Relaxed structures from a DFT study of gaseous pyrrole

They can include metastable forms and fragments. An ion may have rearranged or come apart. Learned potentials proposed many of the starting structures.

The cation of the molecule with SMILES c1cc[nH]c1 (4 C, 5 H and 1 N atoms, charge +1, doublet), relaxed in ωB97X-D3(BJ):
10
pbc="F F F"
C -1.039 0.61 -0.019
C 0.2 1.188 -0.016
C 1.159 0.128 0.009
N 0.491 -1.051 0.021
C -0.843 -0.806 0.004
H -2.002 1.097 -0.036
H 0.445 2.239 -0.029
H 2.241 0.171 0.02
H 0.918 -1.967 0.039
H -1.569 -1.608 0.008

The neutral form of the molecule with SMILES C1=C[N]C=C1 (4 C, 4 H and 1 N atoms, doublet), relaxed in ωB97X-D3(BJ):
9
pbc="F F F"
C 0.673 -0.745 -0.215
C 1.064 0.624 0.094
N 0.007 1.411 0.339
C -1.058 0.609 0.203
C -0.681 -0.755 -0.145
H 1.34 -1.562 -0.448
H 2.074 1.015 0.135
H -2.064 0.986 0.346
H -1.356 -1.582 -0.307

The cation of the molecule with SMILES C1=C[N]C=C1 (4 C, 4 H and 1 N atoms, charge +1, singlet), relaxed in ωB97X-D3(BJ):
9
pbc="F F F"
C -0.71 -0.758 -0.119
C -0.987 0.76 -0.119
N 0.1 1.472 0.053
C 1.079 0.551 0.165
C 0.601 -0.861 0.064
H -1.463 -1.523 -0.245
H -1.962 1.228 -0.243
H 2.111 0.867 0.315
H 1.232 -1.735 0.129

The anion of the molecule with SMILES C1=C[N]C=C1 (4 C, 4 H and 1 N atoms, charge -1, singlet), relaxed in ωB97X-D3(BJ):
9
pbc="F F F"
C 0.701 -0.719 -0.204
C 1.084 0.593 0.091
N 0.014 1.395 0.332
C -1.072 0.591 0.19
C -0.715 -0.721 -0.139
H 1.352 -1.556 -0.434
H 2.095 0.99 0.14
H -2.075 0.987 0.331
H -1.383 -1.559 -0.307
